Relaxed structures from a DFT study of these cases:
- bulk wurtzite ZnO; stress-free
- bulk rock-salt TaN; stress-free
- a shorted capacitor of wurtzite ZnO (0001) between N-ended TaN(111) electrodes; 8 cation planes thick, rock-salt TaN strained to fit the film, abrupt single-domain model

They can include metastable forms, forms that only their symmetry keeps from distorting, and reference structures, such as a clean host or a free molecule. Many lattices were held, and may come from another functional. Learned potentials proposed many of the starting structures, and made any amorphous part.

A periodic stack of film and electrode (4 N, 8 O, 3 Ta and 8 Zn atoms), relaxed in r2SCAN+rVV10 with its third lattice vector free:
23
Lattice="3.2273 0 0 -1.6136 2.7949 0 -1.6302 0.93 29.6249" pbc="T T T"
Zn 0.003 0.012 0.012
O -1.61 2.795 1.971
Zn 1.617 0.93 2.618
O 1.618 0.929 4.58
Zn -1.608 2.792 5.223
O -1.621 2.799 7.185
Zn 1.605 0.936 7.822
O 1.605 0.937 9.784
Zn -1.622 2.8 10.415
O -1.63 2.805 12.379
Zn 1.597 0.942 13.01
O 1.598 0.946 14.976
Zn -1.63 2.809 15.609
O -1.613 2.814 17.575
Zn 1.615 0.951 18.226
N 1.619 0.948 20.23
Ta 0.018 1.876 21.216
N -1.616 2.809 22.443
Ta 1.595 0.942 23.651
N -0.004 1.869 24.718
Ta -0.008 1.863 26.753
N -1.636 2.81 27.055
O -0.014 1.874 28.976
